Relaxed structures: R-3c AlF3(01-12) on P42/nmc ZrO2(100)

3 cells of AlF3(01-12) on 4 of ZrO2(100), with [01-1-1] along [001]; the film is strained by +4.1% and +0.0% in the plane and −0.2% along its normal. The learned potential PET-MAD placed the film on the substrate, for up to three pairs of terminations. DFT then relaxed up to 6 Å on each side of the interface, with the rest of the substrate held and the rest of the film rigid, and the same atoms of each slab alone.

The interface (36 Al, 108 F, 88 O and 44 Zr atoms), relaxed in r2SCAN+rVV10:
276
Lattice="0 5.2012 0 -14.3834 0 0 0 0 56" pbc="T T F"
O -12.586 0.977 7.55
O -8.991 0.977 7.55
O -5.395 0.977 7.55
O -1.799 0.977 7.55
O -12.586 3.428 7.605
O -8.99 3.428 7.605
O -5.395 3.428 7.605
O -1.799 3.428 7.605
Zr -10.788 2.107 7.889
Zr -7.192 2.107 7.889
Zr -3.596 2.107 7.889
Zr 0 2.107 7.889
Zr -12.585 4.759 9.155
Zr -8.989 4.759 9.155
Zr -5.393 4.759 9.155
Zr -1.797 4.759 9.155
O -14.382 0.749 9.409
O -10.786 0.749 9.409
O -7.19 0.749 9.409
O -3.594 0.749 9.409
O -10.789 3.389 9.442
O -7.193 3.389 9.442
O -3.597 3.389 9.442
O -0.001 3.389 9.442
O -12.588 4.185 11.219
O -8.992 4.185 11.219
O -5.396 4.185 11.219
O -1.8 4.185 11.219
O -12.585 1.598 11.373
O -8.989 1.598 11.373
O -5.393 1.598 11.373
O -1.797 1.598 11.373
Zr -14.381 2.546 11.376
Zr -10.785 2.546 11.376
Zr -7.189 2.546 11.376
Zr -3.593 2.546 11.376
Zr -12.585 0 13.061
Zr -8.99 0 13.061
Zr -5.394 0 13.061
Zr -1.798 0 13.061
O -10.787 1.041 13.061
O -7.192 1.041 13.061
O -3.596 1.041 13.061
O 0 1.041 13.061
O -10.787 3.642 13.061
O -7.192 3.642 13.061
O -3.596 3.642 13.061
O 0 3.642 13.061
O -12.585 1.559 14.859
O -8.99 1.559 14.859
O -5.394 1.559 14.859
O -1.798 1.559 14.859
Zr -10.787 2.601 14.859
Zr -7.192 2.601 14.859
Zr -3.596 2.601 14.859
Zr 0 2.601 14.859
O -12.585 4.16 14.859
O -8.99 4.16 14.859
O -5.394 4.16 14.859
O -1.798 4.16 14.859
Zr -12.585 0 16.657
Zr -8.99 0 16.657
Zr -5.394 0 16.657
Zr -1.798 0 16.657
O -10.787 1.041 16.657
O -7.192 1.041 16.657
O -3.596 1.041 16.657
O 0 1.041 16.657
O -10.787 3.642 16.657
O -7.192 3.642 16.657
O -3.596 3.642 16.657
O 0 3.642 16.657
O -12.585 1.559 18.454
O -8.99 1.559 18.454
O -5.394 1.559 18.454
O -1.798 1.559 18.454
Zr -10.787 2.601 18.454
Zr -7.192 2.601 18.454
Zr -3.596 2.601 18.454
Zr 0 2.601 18.454
O -12.585 4.16 18.454
O -8.99 4.16 18.454
O -5.394 4.16 18.454
O -1.798 4.16 18.454
Zr -12.585 0 20.252
Zr -8.99 0 20.252
Zr -5.394 0 20.252
Zr -1.798 0 20.252
O -10.787 1.041 20.252
O -7.192 1.041 20.252
O -3.596 1.041 20.252
O 0 1.041 20.252
O -10.787 3.642 20.252
O -7.192 3.642 20.252
O -3.596 3.642 20.252
O 0 3.642 20.252
O -12.6 1.595 21.942
Zr -10.787 2.523 21.933
O -8.976 1.579 21.957
O -5.384 1.595 21.97
O -1.805 1.595 21.968
Zr -7.184 2.553 21.958
Zr -3.592 2.565 21.966
Zr -0.008 2.56 21.96
O -12.626 4.185 22.071
O -8.965 4.171 22.064
O -5.387 4.188 22.108
O -1.797 4.191 22.111
O -10.802 0.845 23.774
O -10.802 3.486 23.785
O -14.38 0.82 23.915
O -7.187 0.81 23.901
O -14.37 3.445 23.892
O -3.586 3.435 23.907
O -7.206 3.45 23.88
O -3.589 0.787 23.957
Zr -12.585 4.831 24.093
Zr -9.005 4.834 24.079
Zr -5.399 4.814 24.158
Zr -1.78 4.815 24.169
Zr -10.789 2.192 25.324
Zr -7.208 2.171 25.443
Zr -14.346 2.177 25.471
Zr -3.587 2.164 25.477
O -9.083 3.524 25.642
O -12.526 1.02 25.716
O -9.064 1.02 25.687
O -12.523 3.514 25.665
O -5.424 3.499 25.725
O -1.756 3.503 25.742
O -5.425 1.021 25.794
O -1.755 1.026 25.798
F -7.849 2.296 27.567
F -3.629 2.288 27.693
F -13.694 2.317 27.773
F -11.431 1.144 28.862
F -11.625 3.784 28.891
F -1.692 1.176 29.002
F -1.945 3.81 28.963
F -6.714 3.869 29.049
F -6.425 1.2 29.173
Al -12.794 2.365 29.218
Al -7.816 2.399 29.233
Al -3.047 2.37 29.273
Al -10.372 4.987 29.339
F -9.02 0.956 29.446
F -9.206 3.64 29.393
Al -5.458 4.984 29.512
Al -0.753 4.98 29.51
F -13.746 0.85 29.747
F -4.074 0.865 29.692
F -4.373 3.591 29.673
F -14.019 3.635 29.767
F -12.249 2.402 31.014
F -7.557 2.451 31.037
F -2.628 2.438 31.067
F -10.764 5.03 31.053
F -6.007 5.002 31.172
F -1.309 5.039 31.166
F -14.101 1.35 32.49
F -9.287 1.343 32.483
F -4.491 1.359 32.491
F -4.15 3.946 32.497
F -13.766 3.953 32.489
F -8.954 3.964 32.482
Al -12.725 2.491 32.775
Al -7.93 2.498 32.806
Al -3.117 2.489 32.812
Al -10.32 5.093 32.822
Al -5.516 5.093 32.861
Al -0.746 5.09 32.862
F -11.691 1.029 33.119
F -6.895 1.048 33.145
F -11.359 3.635 33.121
F -2.101 1.037 33.196
F -6.559 3.621 33.162
F -1.753 3.613 33.196
F -13.194 2.554 34.554
F -8.399 2.554 34.554
F -3.605 2.554 34.554
F -9.826 5.16 34.554
F -5.032 5.16 34.554
F -0.238 5.16 34.554
F -11.301 1.546 35.937
F -6.506 1.546 35.937
F -1.712 1.546 35.937
F -11.716 4.145 35.943
F -6.922 4.145 35.943
F -2.127 4.145 35.943
Al -10.31 0.049 36.279
Al -5.516 0.049 36.279
Al -0.722 0.049 36.279
Al -12.708 2.654 36.28
Al -7.913 2.654 36.28
Al -3.119 2.654 36.28
F -13.7 1.159 36.615
F -8.906 1.159 36.615
F -4.111 1.159 36.615
F -14.119 3.751 36.612
F -9.325 3.751 36.612
F -4.53 3.751 36.612
F -10.797 0.159 38.005
F -6.002 0.159 38.005
F -1.208 0.159 38.005
F -12.224 2.765 38.005
F -7.429 2.765 38.005
F -2.635 2.765 38.005
F -14.114 1.75 39.394
F -9.319 1.75 39.394
F -4.525 1.75 39.394
F -13.698 4.353 39.388
F -8.904 4.353 39.388
F -4.109 4.353 39.388
Al -10.311 0.259 39.731
Al -5.516 0.259 39.731
Al -0.722 0.259 39.731
Al -12.708 2.855 39.73
Al -7.913 2.855 39.73
Al -3.119 2.855 39.73
F -11.722 1.356 40.063
F -6.927 1.356 40.063
F -2.133 1.356 40.063
F -11.303 3.965 40.066
F -6.509 3.965 40.066
F -1.714 3.965 40.066
F -9.826 0.37 41.456
F -5.032 0.37 41.456
F -0.238 0.37 41.456
F -13.194 2.965 41.456
F -8.399 2.965 41.456
F -3.605 2.965 41.456
F -11.301 1.958 42.839
F -6.506 1.958 42.839
F -1.712 1.958 42.839
F -11.716 4.556 42.845
F -6.922 4.556 42.845
F -2.127 4.556 42.845
Al -10.317 0.464 43.223
Al -5.522 0.464 43.223
Al -0.728 0.464 43.223
Al -12.711 3.062 43.15
Al -7.917 3.062 43.15
Al -3.122 3.062 43.15
F -13.711 1.582 43.532
F -8.916 1.582 43.532
F -4.122 1.582 43.532
F -14.1 4.176 43.529
F -9.306 4.176 43.529
F -4.511 4.176 43.529
F -12.179 3.142 44.849
F -7.385 3.142 44.849
F -2.59 3.142 44.849
F -10.763 0.537 44.987
F -5.968 0.537 44.987
F -1.174 0.537 44.987
F -14.086 2.08 46.367
F -9.291 2.08 46.367
F -4.497 2.08 46.367
F -13.834 4.541 46.387
F -9.039 4.541 46.387
F -4.245 4.541 46.387
Al -12.707 3.18 46.502
Al -7.912 3.18 46.502
Al -3.118 3.18 46.502
Al -10.348 0.591 46.834
Al -5.554 0.591 46.834
Al -0.759 0.591 46.834
F -11.742 1.799 47.032
F -6.948 1.799 47.032
F -2.153 1.799 47.032
F -11.496 4.337 47.065
F -6.701 4.337 47.065
F -1.907 4.337 47.065
F -9.849 0.667 48.425
F -5.055 0.667 48.425
F -0.26 0.667 48.425

The strained slab of R-3c AlF3(01-12) alone (36 Al and 108 F atoms), relaxed in r2SCAN+rVV10:
144
Lattice="0 5.2012 0 -14.3834 0 0 0 0 34.56" pbc="T T F"
F -13.218 2.366 6.89
F -8.424 2.365 6.891
F -3.628 2.36 6.889
F -11.54 3.836 8.235
F -6.745 3.835 8.236
F -1.948 3.831 8.234
F -11.352 1.16 8.257
F -6.555 1.159 8.258
F -1.756 1.165 8.258
Al -12.714 2.405 8.472
Al -7.918 2.403 8.472
Al -3.123 2.402 8.47
Al -10.352 5.011 8.79
Al -5.556 5.009 8.79
Al -0.764 5.011 8.789
F -13.801 0.942 8.934
F -8.999 0.936 8.932
F -4.205 0.937 8.929
F -14.001 3.674 8.934
F -9.202 3.676 8.934
F -4.406 3.676 8.938
F -12.299 2.45 10.305
F -7.504 2.451 10.305
F -2.713 2.452 10.304
F -10.887 5.047 10.438
F -6.093 5.046 10.437
F -1.296 5.05 10.437
F -14.109 1.361 11.76
F -9.316 1.358 11.763
F -4.522 1.36 11.758
F -13.791 3.965 11.758
F -8.996 3.97 11.761
F -4.201 3.968 11.757
Al -12.744 2.51 12.064
Al -7.952 2.51 12.062
Al -3.157 2.51 12.062
Al -10.352 5.111 12.139
Al -5.556 5.111 12.137
Al -0.761 5.112 12.137
F -11.711 1.064 12.446
F -6.916 1.066 12.445
F -2.121 1.064 12.442
F -11.384 3.647 12.446
F -6.593 3.647 12.441
F -1.798 3.648 12.442
F -13.213 2.572 13.833
F -8.419 2.572 13.833
F -3.624 2.572 13.833
F -9.846 5.178 13.833
F -5.051 5.178 13.833
F -0.257 5.178 13.833
F -11.32 1.564 15.216
F -6.526 1.564 15.216
F -1.731 1.564 15.216
F -11.736 4.163 15.222
F -6.941 4.163 15.222
F -2.147 4.163 15.222
Al -10.33 0.067 15.558
Al -5.535 0.067 15.558
Al -0.741 0.067 15.558
Al -12.727 2.672 15.559
Al -7.933 2.672 15.559
Al -3.138 2.672 15.559
F -13.72 1.177 15.894
F -8.925 1.177 15.894
F -4.131 1.177 15.894
F -14.138 3.769 15.891
F -9.344 3.769 15.891
F -4.55 3.769 15.891
F -10.816 0.177 17.285
F -6.021 0.177 17.285
F -1.227 0.177 17.285
F -12.243 2.783 17.284
F -7.449 2.783 17.284
F -2.654 2.783 17.284
F -14.133 1.768 18.674
F -9.338 1.768 18.674
F -4.544 1.768 18.674
F -13.717 4.371 18.667
F -8.923 4.371 18.667
F -4.129 4.371 18.667
Al -10.33 0.277 19.01
Al -5.535 0.277 19.01
Al -0.741 0.277 19.01
Al -12.727 2.874 19.009
Al -7.933 2.874 19.009
Al -3.138 2.874 19.009
F -11.741 1.375 19.343
F -6.947 1.375 19.343
F -2.152 1.375 19.343
F -11.322 3.983 19.346
F -6.528 3.983 19.346
F -1.734 3.983 19.346
F -9.846 0.388 20.735
F -5.051 0.388 20.735
F -0.257 0.388 20.735
F -13.213 2.983 20.736
F -8.419 2.983 20.736
F -3.624 2.983 20.736
F -11.32 1.976 22.119
F -6.526 1.976 22.119
F -1.731 1.976 22.119
F -11.736 4.574 22.125
F -6.941 4.574 22.125
F -2.147 4.574 22.125
Al -12.73 3.08 22.429
Al -7.936 3.08 22.429
Al -3.142 3.08 22.429
Al -10.336 0.482 22.503
Al -5.542 0.482 22.503
Al -0.747 0.482 22.503
F -13.73 1.6 22.811
F -8.935 1.6 22.811
F -4.141 1.6 22.811
F -14.119 4.194 22.808
F -9.325 4.194 22.808
F -4.53 4.194 22.808
F -12.198 3.16 24.128
F -7.404 3.16 24.128
F -2.61 3.16 24.128
F -10.782 0.555 24.266
F -5.987 0.555 24.266
F -1.193 0.555 24.266
F -14.105 2.098 25.647
F -9.31 2.098 25.647
F -4.516 2.098 25.647
F -13.853 4.559 25.667
F -9.058 4.559 25.667
F -4.264 4.559 25.667
Al -12.726 3.198 25.781
Al -7.932 3.198 25.781
Al -3.137 3.198 25.781
Al -10.367 0.609 26.114
Al -5.573 0.609 26.114
Al -0.778 0.609 26.114
F -11.761 1.817 26.312
F -6.967 1.817 26.312
F -2.172 1.817 26.312
F -11.515 4.355 26.344
F -6.721 4.355 26.344
F -1.926 4.355 26.344
F -9.868 0.685 27.704
F -5.074 0.685 27.704
F -0.28 0.685 27.704
